Relaxed surfaces of SnTi6N3 (Cmcm)

Miller indices refer to the conventional cell with roughly a = 4.2 Å, b = 29.6 Å, c = 4.2 Å. A slab's termination, or an adsorbate's site, needn't be the most stable one. Unless it was free, the lattice is the bulk crystal's, which may come from another functional.

A (010) slab (6 N, 2 Sn and 12 Ti atoms, net moment 0.7 μB), relaxed in r2SCAN with the first 9 atoms held:
20
Lattice="4.1877 0 0 0 4.2333 0 0 0 27.3793" pbc="T T F"
Ti 1.047 0 11.612
Sn 3.141 2.117 11.617
N 1.047 0 13.668
Ti 3.141 0 13.773
Ti 1.047 2.117 13.755
Ti 1.047 0 15.684
N 3.141 0 15.825
N 1.047 2.117 15.816
Ti 3.141 2.117 15.957
N 3.141 0 7.236
Ti 3.141 2.117 7.473
Ti 1.047 0 7.572
Ti 3.141 0 9.4
Ti 1.047 2.117 9.485
N 1.047 0 9.593
Ti 3.141 0 17.874
Ti 1.047 2.117 17.869
N 3.141 2.117 17.986
Ti 3.141 2.117 19.961
Sn 1.047 0 20.106

A (001) slab (18 N, 6 Sn and 36 Ti atoms), relaxed in r2SCAN:
60
Lattice="4.2333 0 0 2.1167 14.7241 0 0 0 25.1694" pbc="T T F"
N 4.233 7.418 7.238
N 2.117 1.067 7.293
N 2.117 5.195 7.295
Sn 2.117 11.559 7.286
Ti 4.233 5.346 7.497
Ti 2.117 7.188 7.46
Ti 4.233 9.443 7.46
Ti 4.233 13.78 7.499
Ti 4.233 1.078 7.608
Ti 2.117 3.143 7.634
Ti 4.233 7.451 9.445
Ti 2.117 0.917 9.493
Sn 4.233 3.186 9.489
Ti 2.117 5.336 9.479
N 2.117 7.388 9.462
Ti 2.117 9.442 9.463
N 4.233 9.496 9.452
Ti 4.233 11.567 9.463
Ti 2.117 13.633 9.487
N 4.233 13.605 9.5
Ti 4.233 1.078 11.534
Ti 2.117 3.163 11.491
Ti 4.233 5.3 11.527
Ti 2.117 7.226 11.539
N 4.233 7.356 11.543
Ti 4.233 9.406 11.53
Sn 2.117 11.549 11.548
N 2.117 1.109 11.554
N 2.117 5.223 11.56
Ti 4.233 13.793 11.553
Ti 2.117 0.931 13.616
Sn 4.233 3.175 13.621
Ti 2.117 5.318 13.639
N 2.117 7.368 13.627
Ti 4.233 7.498 13.63
Ti 2.117 9.424 13.643
N 4.233 9.501 13.61
Ti 2.117 13.647 13.636
N 4.233 13.615 13.615
Ti 4.233 11.561 13.678
N 2.117 1.119 15.669
Ti 4.233 1.091 15.681
Ti 2.117 3.157 15.706
N 2.117 5.228 15.717
Ti 4.233 5.282 15.706
Ti 2.117 7.273 15.725
N 4.233 7.336 15.707
Ti 4.233 9.388 15.69
Sn 2.117 11.538 15.681
Ti 4.233 13.808 15.676
Ti 4.233 11.581 17.535
Ti 2.117 13.646 17.562
Ti 2.117 0.944 17.67
Ti 2.117 5.281 17.709
Ti 4.233 7.536 17.709
Ti 2.117 9.378 17.672
Sn 4.233 3.165 17.883
N 2.117 7.306 17.931
N 4.233 9.528 17.874
N 4.233 13.657 17.876

A (110) slab (18 N, 6 Sn and 36 Ti atoms, net moment 0.5 μB), relaxed in r2SCAN with the first 22 atoms held:
60
Lattice="4.1877 0 0 0 14.8754 0 0 0 26.9664" pbc="T T F"
Sn 1.047 12.352 11.236
Ti 3.141 10.236 11.54
N 3.141 8.195 11.834
Ti 1.047 8.056 11.854
N 1.047 6.06 12.141
Ti 3.141 6.163 12.126
Ti 1.047 4.025 12.433
N 1.047 2.001 12.724
Ti 3.141 1.82 12.75
N 3.141 14.681 13.04
Ti 1.047 14.862 13.014
Ti 3.141 12.657 13.331
Ti 1.047 10.519 13.638
N 3.141 10.623 13.623
N 1.047 8.487 13.93
Ti 3.141 8.627 13.91
Ti 1.047 6.447 14.223
Sn 3.141 4.33 14.528
Ti 1.047 2.282 14.822
Ti 3.141 0.128 15.132
Sn 1.047 12.955 15.426
Ti 3.141 10.838 15.73
N 3.141 7.58 7.548
Ti 3.141 9.549 7.472
Ti 1.047 7.437 7.796
N 1.047 5.43 7.91
Ti 3.141 5.596 8.073
N 1.047 1.412 8.47
Ti 1.047 3.448 8.509
Ti 3.141 1.245 8.724
N 3.141 14.112 8.748
Ti 1.047 14.337 8.896
Ti 3.141 12.133 9.12
Ti 1.047 9.911 9.424
N 3.141 10.069 9.418
Ti 3.141 7.998 9.739
N 1.047 7.894 9.774
Ti 1.047 5.876 10.071
Sn 3.141 3.738 10.376
Ti 1.047 1.603 10.675
Ti 3.141 14.43 10.953
Ti 1.047 8.684 16.036
N 3.141 8.79 16.007
N 1.047 6.668 16.309
Ti 3.141 6.737 16.281
Ti 1.047 4.615 16.576
Ti 3.141 2.424 16.886
N 1.047 2.581 16.908
Ti 1.047 0.551 17.15
N 3.141 0.374 17.211
Ti 3.141 13.167 17.622
N 3.141 11.131 17.864
Ti 3.141 9.17 17.975
Ti 1.047 11.036 17.953
Ti 1.047 6.969 18.292
N 1.047 9.009 18.269
Sn 3.141 4.962 18.745
Ti 1.047 2.954 18.88
Ti 3.141 0.639 19.194
Sn 1.047 13.624 19.568
